Relaxed structures: NbPd9Al2

In NbPd9Al2, one Pd atom in 36 (site 2 of 4) was replaced by In or Au. All runs used one cell of 48 atoms, in which the atoms and the lattice relaxed.

In substituting for Pd (site 2 of 4) in NbPd9Al2 (P4/mmm), 1 in 36, relaxed in r2SCAN:
{"group": "Immm", "cell": {"a": 7.743, "b": 7.863, "c": 23.453}, "sites": [["Al", "8l", 0, 0.2258, 0.0855], ["Al", "8l", 0, 0.2467, 0.4212], ["In", "2d", 0, 0.5, 0], ["Nb", "8l", 0, 0.2526, 0.2503], ["Pd", "2a", 0, 0, 0], ["Pd", "2b", 0, 0.5, 0.5], ["Pd", "2c", 0, 0, 0.5], ["Pd", "4i", 0, 0, 0.1681], ["Pd", "4i", 0, 0, 0.3338], ["Pd", "4j", 0, 0.5, 0.1674], ["Pd", "4j", 0, 0.5, 0.3324], ["Pd", "8m", 0.2444, 0.5, 0.0834], ["Pd", "8m", 0.2461, 0.5, 0.4166], ["Pd", "8m", 0.2486, 0, 0.2503], ["Pd", "8n", 0.2451, 0.2492, 0], ["Pd", "16o", 0.2494, 0.25, 0.3332]]}

In substituting for Pd (site 2 of 4) in NbPd9Al2 (P4/mmm), 1 in 36, relaxed in PBEsol:
{"group": "Immm", "cell": {"a": 7.7, "b": 7.812, "c": 23.316}, "sites": [["Al", "8l", 0, 0.2274, 0.0856], ["Al", "8l", 0, 0.2473, 0.4207], ["In", "2d", 0, 0.5, 0], ["Nb", "8l", 0, 0.2522, 0.2503], ["Pd", "2a", 0, 0, 0], ["Pd", "2b", 0, 0.5, 0.5], ["Pd", "2c", 0, 0, 0.5], ["Pd", "4i", 0, 0, 0.1683], ["Pd", "4i", 0, 0, 0.3335], ["Pd", "4j", 0, 0.5, 0.1673], ["Pd", "4j", 0, 0.5, 0.3324], ["Pd", "8m", 0.2449, 0.5, 0.0835], ["Pd", "8m", 0.2464, 0.5, 0.4165], ["Pd", "8m", 0.2491, 0, 0.2503], ["Pd", "8n", 0.2455, 0.2491, 0], ["Pd", "16o", 0.2494, 0.25, 0.3331]]}

Au substituting for Pd (site 2 of 4) in NbPd9Al2 (P4/mmm), 1 in 36, relaxed in r2SCAN:
{"group": "Immm", "cell": {"a": 7.796, "b": 7.82, "c": 23.33}, "sites": [["Al", "8l", 0, 0.2419, 0.0812], ["Al", "8l", 0, 0.2491, 0.421], ["Au", "2d", 0, 0.5, 0], ["Nb", "8l", 0, 0.2507, 0.2501], ["Pd", "2a", 0, 0, 0], ["Pd", "2b", 0, 0.5, 0.5], ["Pd", "2c", 0, 0, 0.5], ["Pd", "4i", 0, 0, 0.167], ["Pd", "4i", 0, 0, 0.3332], ["Pd", "4j", 0, 0.5, 0.1667], ["Pd", "4j", 0, 0.5, 0.3332], ["Pd", "8m", 0.2492, 0.5, 0.4167], ["Pd", "8m", 0.2495, 0, 0.4165], ["Pd", "8m", 0.2498, 0, 0.2501], ["Pd", "8n", 0.25, 0.2509, 0.5], ["Pd", "16o", 0.25, 0.2501, 0.3333]]}

Au substituting for Pd (site 2 of 4) in NbPd9Al2 (P4/mmm), 1 in 36, relaxed in PBEsol:
{"group": "Immm", "cell": {"a": 7.751, "b": 7.772, "c": 23.186}, "sites": [["Al", "8l", 0, 0.2425, 0.0815], ["Al", "8l", 0, 0.2492, 0.4206], ["Au", "2d", 0, 0.5, 0], ["Nb", "8l", 0, 0.2506, 0.2501], ["Pd", "2a", 0, 0, 0], ["Pd", "2b", 0, 0.5, 0.5], ["Pd", "2c", 0, 0, 0.5], ["Pd", "4i", 0, 0, 0.1671], ["Pd", "4i", 0, 0, 0.3331], ["Pd", "4j", 0, 0.5, 0.1667], ["Pd", "4j", 0, 0.5, 0.3332], ["Pd", "8m", 0.2492, 0.5, 0.4167], ["Pd", "8m", 0.2495, 0, 0.4165], ["Pd", "8m", 0.2499, 0, 0.2501], ["Pd", "8n", 0.2499, 0.2509, 0.5], ["Pd", "16o", 0.2499, 0.2501, 0.3332]]}
